Relaxed crystal structures

In3SnO6 (R3), relaxed in r2SCAN:
{"group": "R3", "cell": {"a": 5.561, "c": 14.623}, "sites": [["Sn", "3a", 0, 0, 0.354], ["In", "3a", 0, 0, 0.1386], ["In", "3a", 0, 0, 0.6415], ["In", "3a", 0, 0, 0.8589], ["O", "9b", 0.2898, 0.002, 0.2523], ["O", "9b", 0.7065, 0.0134, 0.7493]]}

Cu6SnO3 (R-3), relaxed in r2SCAN:
{"group": "R-3", "cell": {"a": 5.224, "c": 29.694}, "sites": [["Sn", "6c", 0, 0, 0.3332], ["O", "18f", 0.3542, -0.0007, 0.0396], ["Cu", "18f", 0.4936, 0.0028, 0.1016], ["Cu", "6c", 0, 0, 0.0824], ["Cu", "3b", 0, 0, 0.5], ["Cu", "9d", 0.5, 0, 0.5]]}

Li6Ag3Sn (P4/mmm), relaxed in r2SCAN:
{"group": "P4/mmm", "cell": {"a": 3.274, "c": 15.679}, "sites": [["Sn", "1a", 0, 0, 0], ["Li", "2h", 0.5, 0.5, 0.1117], ["Ag", "2g", 0, 0, 0.208], ["Li", "2h", 0.5, 0.5, 0.3004], ["Li", "2g", 0, 0, 0.4073], ["Ag", "1d", 0.5, 0.5, 0.5]]}

Mg3Pd6Sn (P4/mmm), relaxed in PBEsol:
{"group": "P4/mmm", "cell": {"a": 4.142, "c": 18.108}, "sites": [["Mg", "1a", 0, 0, 0], ["Mg", "1c", 0.5, 0.5, 0], ["Pd", "4i", 0, 0.5, 0.0974], ["Mg", "2g", 0, 0, 0.1944], ["Mg", "2h", 0.5, 0.5, 0.196], ["Pd", "4i", 0, 0.5, 0.2925], ["Sn", "2g", 0, 0, 0.3961], ["Pd", "2h", 0.5, 0.5, 0.3968], ["Pd", "2e", 0, 0.5, 0.5]]}

Mg6SnO3 (P-3m1), relaxed in r2SCAN:
{"group": "P-3m1", "cell": {"a": 3.077, "c": 17.682}, "sites": [["Sn", "1a", 0, 0, 0], ["Mg", "2d", "1/3", "2/3", 0.1483], ["Mg", "2c", 0, 0, 0.2943], ["O", "2d", "1/3", "2/3", 0.3645], ["Mg", "2d", "1/3", "2/3", 0.5678], ["O", "1b", 0, 0, 0.5]]}

Mg6Pd3Sn (P4/mmm), relaxed in r2SCAN:
{"group": "P4/mmm", "cell": {"a": 3.242, "c": 17.535}, "sites": [["Sn", "1a", 0, 0, 0], ["Mg", "2h", 0.5, 0.5, 0.124], ["Pd", "2g", 0, 0, 0.2104], ["Mg", "2h", 0.5, 0.5, 0.2948], ["Mg", "2g", 0, 0, 0.4155], ["Pd", "1d", 0.5, 0.5, 0.5]]}

Mg6Pt3Sn (P4/mmm), relaxed in r2SCAN:
{"group": "P4/mmm", "cell": {"a": 3.33, "c": 16.15}, "sites": [["Sn", "1a", 0, 0, 0], ["Mg", "2h", 0.5, 0.5, 0.1268], ["Pt", "2g", 0, 0, 0.2176], ["Mg", "2h", 0.5, 0.5, 0.3012], ["Mg", "2g", 0, 0, 0.4137], ["Pt", "1d", 0.5, 0.5, 0.5]]}

Mg6Rh3Sn (P4/mmm), relaxed in PBEsol:
{"group": "P4/mmm", "cell": {"a": 3.197, "c": 16.993}, "sites": [["Sn", "1a", 0, 0, 0], ["Mg", "2h", 0.5, 0.5, 0.1273], ["Rh", "2g", 0, 0, 0.2122], ["Mg", "2h", 0.5, 0.5, 0.295], ["Mg", "2g", 0, 0, 0.4164], ["Rh", "1d", 0.5, 0.5, 0.5]]}

Mg6Au3Sn (P4/mmm), relaxed in PBEsol:
{"group": "P4/mmm", "cell": {"a": 3.367, "c": 17.055}, "sites": [["Sn", "1a", 0, 0, 0], ["Mg", "2h", 0.5, 0.5, 0.1228], ["Au", "2g", 0, 0, 0.2158], ["Mg", "2h", 0.5, 0.5, 0.2988], ["Mg", "2g", 0, 0, 0.4132], ["Au", "1d", 0.5, 0.5, 0.5]]}

Mg6Pd3Sn (P-3m1), relaxed in r2SCAN:
{"group": "P-3m1", "cell": {"a": 4.539, "c": 11.2}, "sites": [["Sn", "1a", 0, 0, 0], ["Mg", "2d", "1/3", "2/3", 0.1057], ["Mg", "2c", 0, 0, 0.2607], ["Pd", "2d", "1/3", "2/3", 0.3492], ["Mg", "2d", "1/3", "2/3", 0.5899], ["Pd", "1b", 0, 0, 0.5]]}

Mg6Pd3Sn (Cmmm), relaxed in r2SCAN:
{"group": "Cmmm", "cell": {"a": 4.611, "b": 36.339, "c": 4.609}, "sites": [["Pd", "2a", 0, 0, 0], ["Pd", "2c", 0.5, 0, 0.5], ["Mg", "4j", 0, 0.0419, 0.5], ["Mg", "4i", 0, 0.4582, 0], ["Sn", "4i", 0, 0.0903, 0], ["Mg", "4j", 0, 0.1389, 0.5], ["Mg", "4i", 0, 0.3613, 0], ["Pd", "4i", 0, 0.1796, 0], ["Pd", "4j", 0, 0.3169, 0.5], ["Mg", "4j", 0, 0.2215, 0.5], ["Mg", "4i", 0, 0.2791, 0]]}

Mg6Pd3Sn (P4/mmm), relaxed in PBEsol:
{"group": "P4/mmm", "cell": {"a": 3.113, "c": 19.104}, "sites": [["Sn", "1a", 0, 0, 0], ["Mg", "2h", 0.5, 0.5, 0.1237], ["Mg", "2g", 0, 0, 0.2475], ["Pd", "2h", 0.5, 0.5, 0.3314], ["Mg", "2g", 0, 0, 0.4158], ["Pd", "1d", 0.5, 0.5, 0.5]]}

Mg6Pd3Sn (P4/mmm), relaxed in r2SCAN:
{"group": "P4/mmm", "cell": {"a": 3.139, "c": 18.959}, "sites": [["Sn", "1a", 0, 0, 0], ["Mg", "2h", 0.5, 0.5, 0.1233], ["Mg", "2g", 0, 0, 0.2469], ["Pd", "2h", 0.5, 0.5, 0.3306], ["Mg", "2g", 0, 0, 0.4154], ["Pd", "1d", 0.5, 0.5, 0.5]]}

Mg6Pd3Sn (C2/c), relaxed in r2SCAN:
{"group": "C2/c", "cell": {"a": 12.424, "b": 7.407, "c": 8.712, "beta": 110.68}, "sites": [["Mg", "8f", 0.1262, 0.3027, 0.1076], ["Mg", "8f", 0.1321, 0.0526, 0.8169], ["Mg", "8f", 0.1464, 0.292, 0.5444], ["Pd", "4a", 0, 0, 0], ["Pd", "8f", 0.2312, 0.4701, 0.8671], ["Sn", "4e", 0, 0.5736, 0.25]]}
